Relaxed point defects in Hg2CdTe2S (Cmc21)

Each is one defect in a periodic cell, named by the atoms that it adds and removes. Nearby atoms may have rearranged, and its site needn't be the most stable one. Unless it was free, the lattice is the bulk crystal's, which may come from another functional.

Cd in place of one S atom (Cd9Hg16S7Te16, charge -3, atomic moments summing to 0.5 μB), relaxed in r2SCAN:
48
Lattice="0 -7.7383 7.3474 0 -7.7383 -7.3474 13.443 0 0" pbc="T T T"
Cd 6.701 -8.893 -4.04
Hg 2.142 -9.247 -3.87
Hg 11.29 -9.123 -3.882
Hg 8.861 -5.291 -3.859
Hg 4.617 -5.255 -3.751
Cd 0.212 -4.862 -3.735
S 13.408 -10.442 -3.068
Te 8.886 -10.302 -2.878
S 6.747 -6.575 -2.934
Te 4.555 -10.327 -2.838
Te 11.323 -6.44 -2.833
Te 2.291 -6.555 -2.723
Cd 0.142 -10.885 -0.557
Hg 13.262 -14.321 -0.387
Cd 6.72 -6.695 -0.397
Cd 6.682 -14.479 -0.349
Cd 13.417 -2.663 -0.107
Hg 8.783 -10.376 0.018
Hg 11.332 -6.531 -0.013
Hg 8.938 -2.578 0.005
Hg 4.462 -2.441 0.022
Hg 4.561 -10.293 0.06
Hg 2.201 -6.379 0.123
Te 8.899 -13.104 0.656
Te 11.359 -9.239 0.731
S 0.001 -5.086 0.735
Te 2.182 -1.059 0.73
Te 11.173 -1.104 0.688
Te 4.499 -13.028 0.766
Te 2.084 -9.091 0.818
S 6.709 -8.971 0.779
Te 8.88 -5.292 0.774
Te 4.648 -5.164 0.804
S 6.712 -1.312 0.762
Cd 1.63 -12.66 1.134
Hg 11.8 -12.409 1.465
Cd 6.733 -8.884 3.349
Cd 13.434 -5.1 3.273
Hg 11.35 -9.058 3.6
Hg 4.527 -5.352 3.644
Hg 8.868 -5.309 3.626
Hg 2.084 -8.99 3.692
Te 8.914 -10.345 4.442
S 6.71 -6.579 4.44
Te 4.533 -10.299 4.475
Te 11.245 -6.42 4.549
Te 2.159 -6.364 4.641
S 0.005 -10.287 4.657

Cd in place of one Te atom (Cd9Hg16S8Te15, charge +2), loosely relaxed in r2SCAN:
48
Lattice="0 -7.7383 7.3474 0 -7.7383 -7.3474 13.443 0 0" pbc="T T T"
Cd 12.994 -4.709 -4.151
Cd 6.809 -8.836 -4.016
Hg 2.157 -9.584 -3.817
Hg 11.257 -9.155 -3.759
Hg 8.942 -5.278 -3.673
Hg 4.884 -5.136 -3.738
S 13.413 -10.389 -2.887
Te 4.638 -10.29 -2.811
Te 8.894 -10.319 -2.821
S 6.811 -6.565 -2.841
Te 11.362 -6.477 -2.802
Cd 3.042 -6.99 -2.43
Cd 6.744 -14.401 -0.308
Cd 13.393 -10.506 -0.347
Cd 6.801 -6.681 -0.291
Cd 13.44 -2.778 -0.306
Hg 11.274 -14.101 -0.026
Hg 2.122 -14.032 0.041
Hg 8.863 -10.226 0.018
Hg 8.853 -2.477 -0.024
Hg 4.619 -2.437 0.039
Hg 4.649 -10.191 0.06
Hg 11.289 -6.361 0.057
Hg 2.151 -6.317 0.439
Te 4.561 -12.927 0.835
Te 8.879 -12.929 0.843
S 13.408 -12.804 0.772
Te 2.162 -9.09 0.795
Te 11.286 -9.059 0.846
S 6.747 -8.96 0.836
Te 4.633 -5.164 0.843
Te 8.888 -5.163 0.841
S 13.439 -5.075 0.812
Te 2.165 -1.286 0.817
Te 11.284 -1.32 0.791
S 6.741 -1.216 0.803
Cd 6.721 -8.861 3.387
Cd 13.405 -4.978 3.382
Hg 2.114 -9.089 3.666
Hg 11.292 -9.106 3.699
Hg 4.624 -5.31 3.713
Hg 8.825 -5.28 3.679
S 0.018 -10.375 4.493
Te 4.511 -10.287 4.539
Te 8.885 -10.319 4.5
S 6.723 -6.56 4.496
Te 2.16 -6.402 4.539
Te 11.264 -6.419 4.499

Cd in place of one Te atom (Cd9Hg16S8Te15, charge -2), loosely relaxed in r2SCAN:
48
Lattice="0 -7.7383 7.3474 0 -7.7383 -7.3474 13.443 0 0" pbc="T T T"
Hg 0.976 -8.044 -4.252
Cd 13.411 -5.289 -4.064
Cd 6.677 -8.917 -3.963
Hg 4.639 -5.723 -3.758
Hg 8.87 -5.148 -3.643
Hg 11.26 -9.184 -3.511
Te 4.246 -9.976 -3.025
Te 8.844 -10.39 -2.811
S 0.017 -10.306 -2.778
S 6.963 -6.626 -2.843
Te 11.214 -6.43 -2.714
Cd 2.417 -6.394 -2.58
Cd 6.707 -14.376 -0.328
Hg 4.581 -10.173 -0.257
Cd 6.694 -6.635 -0.307
Cd 0.086 -2.792 -0.315
Hg 2.275 -14.2 -0.164
Cd 0.097 -10.478 -0.247
Hg 1.671 -6.219 -0.095
Hg 4.788 -2.668 -0.118
Hg 11.383 -14.089 0.034
Hg 8.837 -10.224 0.048
Hg 8.919 -2.432 0.037
Hg 11.278 -6.312 0.155
S 0.106 -12.844 0.743
Te 4.609 -12.842 0.719
Te 2.321 -1.413 0.717
Te 8.927 -12.949 0.843
S 6.722 -8.951 0.797
S 6.769 -1.197 0.808
Te 11.297 -9.073 0.868
Te 2.219 -9.003 0.87
Te 4.502 -5.276 0.856
Te 8.834 -5.156 0.883
Te 11.35 -1.315 0.909
S 13.216 -4.917 1.088
Cd 6.667 -8.772 3.346
Cd 0.003 -4.891 3.623
Hg 2.265 -9.26 3.667
Hg 11.506 -9.349 3.704
Hg 8.916 -5.383 3.739
Hg 4.672 -4.929 3.675
Te 4.692 -10.436 4.41
Te 2.26 -6.442 4.375
S 0.147 -10.686 4.461
Te 8.928 -10.196 4.513
Te 11.335 -6.572 4.542
S 6.686 -6.477 4.468

Cd in place of one Te atom (Cd9Hg16S8Te15, charge -4), relaxed in r2SCAN:
48
Lattice="0 -7.7383 7.3474 0 -7.7383 -7.3474 13.443 0 0" pbc="T T T"
Cd 6.702 -8.86 -3.944
Hg 3.121 -4.976 -3.879
Cd 0.343 -5.127 -3.844
Hg 1.312 -7.934 -3.617
Hg 11.443 -9.206 -3.516
Hg 8.844 -5.441 -3.522
Te 4.365 -10.156 -2.992
Te 8.911 -10.293 -2.822
S 6.673 -6.557 -2.849
Te 11.384 -6.418 -2.804
S 0.008 -10.485 -2.654
Cd 3.915 -7.198 -2.211
Hg 1.51 -6.044 -1.031
Cd 6.772 -14.45 -0.31
Cd 6.739 -6.708 -0.304
Hg 2.307 -14.279 -0.162
Hg 4.456 -10.375 -0.162
Cd 0.148 -2.729 -0.226
Cd 0.136 -10.6 -0.134
Hg 4.6 -2.704 -0.086
Hg 8.911 -2.458 0.035
Hg 11.406 -14.052 0.131
Hg 8.879 -10.242 0.058
Hg 11.393 -6.299 0.063
Te 4.457 -5.404 0.73
Te 4.659 -12.989 0.82
S 6.724 -9.029 0.788
Te 2.213 -8.932 0.795
Te 8.892 -5.218 0.844
S 6.75 -1.276 0.825
Te 8.924 -12.959 0.894
S 0.134 -12.934 0.877
Te 11.325 -9.071 0.886
Te 2.333 -1.394 0.941
Te 11.337 -1.316 0.929
S 13.284 -4.928 1.041
Cd 6.804 -8.828 3.325
Hg 4.785 -5.069 3.522
Cd 13.428 -4.974 3.548
Hg 2.246 -9.208 3.605
Hg 11.399 -9.219 3.743
Hg 8.905 -5.272 3.701
Te 4.713 -10.311 4.444
Te 2.262 -6.442 4.394
Te 8.931 -10.349 4.516
S 6.812 -6.564 4.486
S 0.058 -10.439 4.55
Te 11.271 -6.507 4.606

Cd in place of one Te atom (Cd9Hg16S8Te15, charge +1, atomic moments summing to 0.6 μB), loosely relaxed in r2SCAN:
48
Lattice="0 -7.7383 7.3474 0 -7.7383 -7.3474 13.443 0 0" pbc="T T T"
Cd 13.148 -4.758 -4.08
Cd 6.809 -8.781 -3.991
Hg 2.149 -9.596 -3.864
Hg 4.623 -5.351 -3.767
Hg 11.272 -9.171 -3.739
Hg 9.004 -5.312 -3.598
S 13.439 -10.383 -2.839
Te 8.896 -10.306 -2.803
Te 4.621 -10.234 -2.802
S 6.843 -6.517 -2.842
Te 11.468 -6.498 -2.758
Cd 2.574 -6.81 -2.717
Cd 6.779 -14.408 -0.328
Cd 0.041 -10.515 -0.285
Cd 6.726 -6.637 -0.291
Cd 0.014 -2.775 -0.258
Hg 1.918 -6.369 -0.1
Hg 11.281 -14.078 -0.009
Hg 2.201 -13.98 0.039
Hg 4.687 -2.552 0.045
Hg 8.864 -2.47 -0.022
Hg 8.867 -10.224 0.05
Hg 4.594 -10.132 0.087
Hg 11.307 -6.329 0.127
Te 4.64 -12.88 0.757
S 0.006 -12.835 0.809
Te 11.314 -9.065 0.844
S 6.748 -8.936 0.824
Te 4.477 -5.246 0.827
Te 8.872 -5.165 0.838
Te 2.221 -1.269 0.788
Te 11.293 -1.303 0.812
S 6.75 -1.207 0.814
Te 8.896 -12.932 0.893
Te 2.152 -9.081 0.92
S 13.404 -5.026 0.899
Cd 6.736 -8.852 3.38
Cd 13.429 -4.985 3.451
Hg 11.348 -9.113 3.703
Hg 4.596 -5.267 3.679
Hg 8.816 -5.261 3.67
Hg 2.235 -9.153 3.755
S 0.066 -10.396 4.54
Te 4.611 -10.366 4.542
Te 8.931 -10.312 4.495
S 6.714 -6.543 4.471
Te 11.259 -6.419 4.514
Te 2.169 -6.422 4.55

Cd in place of one Te atom (Cd9Hg16S8Te15, charge -1, atomic moments summing to 0.6 μB), relaxed in r2SCAN:
48
Lattice="0 -7.7383 7.3474 0 -7.7383 -7.3474 13.443 0 0" pbc="T T T"
Hg 0.909 -8.01 -4.11
Cd 13.369 -5.249 -4.084
Cd 6.622 -8.916 -3.952
Hg 4.642 -5.378 -3.718
Hg 8.813 -5.192 -3.656
Hg 11.214 -9.203 -3.56
Te 4.211 -9.998 -2.978
S 13.414 -10.357 -2.861
S 6.832 -6.596 -2.86
Te 8.803 -10.376 -2.82
Te 11.179 -6.444 -2.762
Cd 2.517 -6.44 -2.504
Cd 6.706 -14.382 -0.281
Cd 0.028 -10.516 -0.34
Cd 6.751 -6.656 -0.319
Cd 0.098 -2.794 -0.345
Hg 4.682 -10.214 -0.24
Hg 2.183 -14.243 -0.147
Hg 4.709 -2.544 -0.086
Hg 11.378 -14.123 -0.001
Hg 8.871 -10.245 0.035
Hg 8.907 -2.444 0.026
Hg 11.314 -6.339 0.105
Hg 2.099 -6.331 0.172
S 0.076 -12.847 0.729
Te 8.935 -12.962 0.835
Te 4.542 -12.888 0.755
Te 2.218 -9.115 0.819
S 6.748 -8.958 0.8
Te 2.262 -1.4 0.809
S 6.768 -1.211 0.824
Te 11.311 -9.082 0.856
Te 4.638 -5.194 0.917
Te 8.884 -5.175 0.872
S 13.402 -5.044 0.891
Te 11.354 -1.351 0.872
Cd 6.72 -8.763 3.345
Cd 13.428 -4.911 3.445
Hg 2.168 -9.17 3.649
Hg 11.462 -9.325 3.699
Hg 8.904 -5.366 3.731
Hg 4.679 -4.964 3.79
S 0.133 -10.663 4.435
Te 4.632 -10.297 4.443
Te 2.227 -6.412 4.383
Te 8.91 -10.233 4.507
S 6.694 -6.483 4.505
Te 11.341 -6.549 4.497

Cd in place of one Te atom (Cd9Hg16S8Te15, charge -3, atomic moments summing to 0.6 μB), relaxed in r2SCAN:
48
Lattice="0 -7.7383 7.3474 0 -7.7383 -7.3474 13.443 0 0" pbc="T T T"
Cd 0.101 -5.084 -4.025
Hg 2.892 -4.861 -3.976
Cd 6.74 -8.9 -3.924
Hg 11.423 -9.227 -3.603
Hg 8.742 -5.295 -3.555
Hg 1.17 -7.727 -3.304
Te 4.307 -9.983 -2.936
Te 11.266 -6.43 -2.879
S 0.036 -10.509 -2.841
Te 8.918 -10.326 -2.816
S 6.65 -6.595 -2.787
Cd 4.027 -6.984 -2.411
Hg 2.154 -6.488 -0.437
Cd 6.774 -14.419 -0.28
Cd 0.025 -10.665 -0.322
Hg 4.54 -10.366 -0.155
Cd 6.77 -6.672 -0.23
Cd 0.179 -2.761 -0.237
Hg 2.283 -14.268 -0.148
Hg 11.354 -14.174 -0.015
Hg 11.466 -6.367 -0.023
Hg 4.509 -2.483 0.004
Hg 8.841 -2.501 0.011
Hg 8.84 -10.243 0.064
S 0.043 -12.967 0.747
Te 4.64 -12.985 0.843
Te 11.324 -9.11 0.835
S 6.699 -9.004 0.83
Te 8.997 -5.237 0.828
S 0.138 -5.137 0.764
Te 8.949 -12.968 0.872
Te 2.14 -9.175 0.888
Te 4.625 -5.192 0.918
Te 11.316 -1.408 0.854
S 6.757 -1.244 0.853
Te 2.212 -1.318 1.08
Cd 0.095 -5.01 3.34
Cd 6.707 -8.777 3.372
Hg 2.274 -9.268 3.731
Hg 11.409 -9.218 3.714
Hg 8.898 -5.297 3.688
Hg 4.729 -4.98 3.736
Te 2.283 -6.476 4.389
S 0.039 -10.488 4.547
Te 4.732 -10.381 4.547
Te 8.904 -10.266 4.494
S 6.779 -6.506 4.517
Te 11.341 -6.477 4.467

One Hg vacancy (Cd16Hg31S16Te32, charge -2), relaxed in r2SCAN:
95
Lattice="0 -15.4766 0 -13.443 -7.7383 0 0 -7.7383 -14.6949" pbc="T T T"
Hg -4.589 -25.662 -14.689
Hg -11.341 -21.85 -14.678
Hg -9.026 -17.87 -14.659
Hg -4.648 -17.913 -14.679
Hg -8.7 -25.908 -14.645
Hg -1.988 -21.688 -14.608
Te -11.293 -16.434 -14.001
Te -9.202 -13.07 -14.009
S -13.299 -28.347 -13.893
Te -11.198 -24.563 -13.923
S -6.73 -24.409 -13.863
Te -4.548 -20.661 -13.896
Te -8.904 -20.617 -13.888
S -13.436 -20.509 -13.876
Te -2.154 -16.778 -13.898
S -6.768 -16.671 -13.886
Te -4.586 -12.915 -13.881
Te -2.146 -9.016 -13.91
Cd -13.405 -28.184 -11.391
Cd -6.746 -24.329 -11.297
Cd -13.436 -20.435 -11.318
Hg -11.351 -16.904 -11.276
Cd -6.739 -16.581 -11.336
Hg -8.827 -13.011 -11.267
Hg -11.325 -24.63 -11.107
Hg -4.586 -20.766 -11.052
Hg -2.089 -16.888 -11.06
Hg -2.087 -9.14 -11.083
Hg -8.832 -20.719 -11.046
Hg -4.616 -13.016 -11.033
S -13.429 -25.889 -10.206
Te -8.904 -25.819 -10.216
S -6.726 -22.008 -10.203
Te -11.264 -21.921 -10.224
Te -2.142 -21.905 -10.2
S -13.419 -18.136 -10.207
Te -8.938 -18.018 -10.216
Te -4.546 -18.04 -10.212
S -6.745 -14.267 -10.23
Te -11.248 -14.195 -10.241
Te -2.165 -14.173 -10.192
Te -4.536 -10.292 -10.2
Cd -13.441 -25.966 -7.652
Cd -6.737 -14.36 -7.678
Cd -6.725 -22.107 -7.645
Cd -13.396 -18.239 -7.649
Hg -11.338 -14.061 -7.466
Hg -11.313 -21.817 -7.391
Hg -8.866 -17.939 -7.378
Hg -4.593 -17.933 -7.369
Hg -8.827 -10.213 -7.382
Hg -4.603 -10.195 -7.355
Hg -2.107 -6.33 -7.36
Hg -2.081 -14.076 -7.341
S -6.727 -16.673 -6.557
Te -11.259 -24.514 -6.53
Te -8.896 -20.646 -6.515
Te -4.549 -20.648 -6.509
S -13.408 -20.545 -6.514
Te -2.162 -16.78 -6.483
Te -11.267 -16.75 -6.49
Te -8.908 -12.915 -6.524
Te -4.544 -12.92 -6.529
S -13.433 -12.796 -6.53
Te -2.15 -9.051 -6.516
S -6.722 -8.934 -6.52
Cd -6.736 -16.587 -3.99
Cd -13.417 -12.668 -3.964
Cd -13.31 -20.535 -3.939
Cd -6.755 -8.828 -3.94
Hg -9.031 -20.827 -3.673
Hg -8.84 -12.959 -3.669
Hg -4.569 -13.02 -3.67
Hg -2.067 -9.172 -3.657
Hg -11.325 -8.9 -3.691
Hg -11.299 -16.921 -3.625
Hg -2.056 -16.862 -3.6
Hg -4.674 -5.286 -3.641
Te -4.539 -18.024 -2.853
S -6.721 -14.27 -2.873
Te -4.549 -10.29 -2.85
Te -2.175 -6.418 -2.87
S -13.423 -18.187 -2.836
Te -8.859 -18.073 -2.836
Te -11.266 -14.174 -2.844
Te -2.141 -14.149 -2.809
S -13.38 -10.376 -2.841
Te -8.939 -10.269 -2.843
S -6.783 -6.519 -2.841
Te -11.297 -21.882 -2.503
Cd -6.747 -14.376 -0.311
Cd -13.294 -10.434 -0.254
Cd -13.411 -18.337 -0.25
Cd -6.862 -6.575 -0.249
Hg -2.114 -6.304 -0.018
